Relaxed structures from a DFT study of Co at the coincidence interface of Cu(111) with β-Si3N4(0001)

They can include metastable forms and reference structures, such as a clean host or a free molecule. Learned potentials proposed many of the starting structures, and made any amorphous part.

A slab (CoCu59N32Si24, net moment 2 μB), relaxed in r2SCAN with the first 23 atoms held:
116
Lattice="7.5849 0 0 -3.7924 6.5687 0 0 0 37.65" pbc="T T F"
N 2.398 0.211 15.464
N 6.218 1.977 15.464
Si 0.215 2.674 15.516
N 0.006 4.386 15.549
N 2.779 4.402 15.464
Si -1.581 5.061 15.516
Si 1.384 5.423 15.516
Si 2.376 1.151 16.909
Si 5.415 1.488 16.909
N 1.024 2.183 16.947
N 3.798 2.197 16.91
Si 3.604 3.951 16.909
N -2.411 4.607 16.947
N 1.406 6.37 16.947
Cu 0.073 2.856 18.585
Cu -1.353 5.094 18.585
Cu 1.298 5.21 18.585
Cu 3.698 0.677 18.944
Cu 5.165 2.87 18.944
Cu 2.532 3.043 18.944
Cu 1.276 0.68 18.962
Cu 6.373 0.77 18.962
Cu 3.747 5.14 18.962
N 0.006 4.386 6.497
N 2.367 0.26 6.713
N 6.191 1.925 6.713
N 2.837 4.405 6.712
Si -0.025 2.71 6.967
Si 1.473 5.197 6.967
Si -1.43 5.251 6.967
Si 2.404 1.184 8.116
Si 5.373 1.495 8.116
Si 3.619 3.911 8.116
N 3.798 2.196 8.157
N 1.031 2.269 8.218
N -2.34 4.557 8.218
N 1.327 6.332 8.218
N 2.35 0.248 9.641
N 6.21 1.916 9.641
N 0.006 4.386 9.644
N 2.835 4.426 9.641
Si 0.184 2.659 9.695
Si -1.579 5.095 9.695
Si 1.413 5.404 9.695
Si 2.412 1.17 11.101
Si 5.38 1.509 11.101
N 1.013 2.193 11.132
N 3.798 2.197 11.111
Si 3.603 3.91 11.101
N -2.397 4.61 11.132
N 1.402 6.355 11.132
N 2.387 0.226 12.563
N 6.211 1.96 12.563
Si 0.203 2.672 12.588
N 0.006 4.386 12.589
N 2.797 4.404 12.563
Si -1.577 5.072 12.588
Si 1.392 5.414 12.588
Si 2.409 1.169 14.017
Si 5.383 1.508 14.017
N 1.01 2.185 14.038
N 3.798 2.196 14.043
Si 3.603 3.913 14.017
N -2.403 4.617 14.038
N 1.41 6.357 14.038
Cu 0.006 4.386 20.654
Cu -1.214 2.214 20.94
Cu 1.268 2.209 20.927
Cu -2.51 4.382 20.926
Cu 2.496 4.415 20.94
Cu -1.265 6.527 20.939
Cu 1.259 6.566 20.927
Cu 0.005 0.008 20.981
Cu 3.798 2.196 20.958
Cu 0.003 1.476 23.007
Cu 2.524 1.458 22.988
Cu 5.069 1.47 22.989
Cu -1.249 3.667 22.96
Cu 1.247 3.668 22.957
Cu 3.785 3.668 22.988
Cu -2.526 5.843 23.004
Cu 0.001 5.83 22.959
Cu 2.522 5.849 23.006
Cu 3.795 0.735 25.038
Cu 2.519 2.928 25.035
Cu 5.056 2.935 25.038
Cu -1.264 5.115 25.044
Cu 1.256 5.119 25.05
Cu 1.255 0.74 25.061
Cu 6.32 0.736 25.066
Cu 0 2.934 25.051
Cu 3.792 5.125 25.06
Cu 2.522 0.009 27.097
Cu 5.05 0.007 27.119
Cu 7.575 0.013 27.145
Cu -1.267 2.203 27.108
Cu 1.257 2.202 27.111
Cu 3.788 2.198 27.098
Cu -2.532 4.392 27.107
Cu -0.014 4.394 27.117
Cu 2.522 4.393 27.099
Cu 2.507 1.457 29.136
Cu 5.073 1.46 29.149
Cu 3.785 3.678 29.136
Cu -0.003 1.511 29.201
Cu -1.263 3.672 29.19
Cu 1.226 3.682 29.161
Cu -2.508 5.836 29.17
Cu -0.014 5.837 29.191
Cu 2.491 5.826 29.202
Cu 1.28 0.711 31.143
Cu 6.335 0.726 31.149
Cu 3.795 0.787 31.138
Co 2.509 2.932 31.103
Cu 5.014 2.899 31.138
Cu 3.824 5.113 31.143
